Relaxed crystal structures

Tm2Be2GeO7 (P-421m), relaxed in r2SCAN:
{"group": "P-42_1m", "cell": {"a": 7.314, "c": 4.742}, "sites": [["Tm", "4e", 0.1578, 0.6578, 0.4932], ["Be", "4e", 0.3645, 0.8645, 0.0504], ["Ge", "2a", 0, 0, 0], ["O", "2c", 0, 0.5, 0.8075], ["O", "4e", 0.3576, 0.8576, 0.7182], ["O", "8f", 0.0831, 0.1703, 0.7777]]}

Nd2Be2GeO7 (P-421m), relaxed in r2SCAN:
{"group": "P-42_1m", "cell": {"a": 7.589, "c": 4.897}, "sites": [["Nd", "4e", 0.1596, 0.6596, 0.496], ["Be", "4e", 0.367, 0.867, 0.0401], ["Ge", "2a", 0, 0, 0], ["O", "2c", 0, 0.5, 0.8289], ["O", "4e", 0.3584, 0.8584, 0.719], ["O", "8f", 0.0775, 0.1731, 0.795]]}

Y2Be2SiO7 (P-421m), relaxed in LDA:
{"group": "P-42_1m", "cell": {"a": 7.198, "c": 4.69}, "sites": [["Y", "4e", 0.1588, 0.6588, 0.4935], ["Be", "4e", 0.3625, 0.8625, 0.0422], ["Si", "2a", 0, 0, 0], ["O", "2c", 0, 0.5, 0.8179], ["O", "4e", 0.3586, 0.8586, 0.7081], ["O", "8f", 0.0811, 0.1636, 0.7969]]}
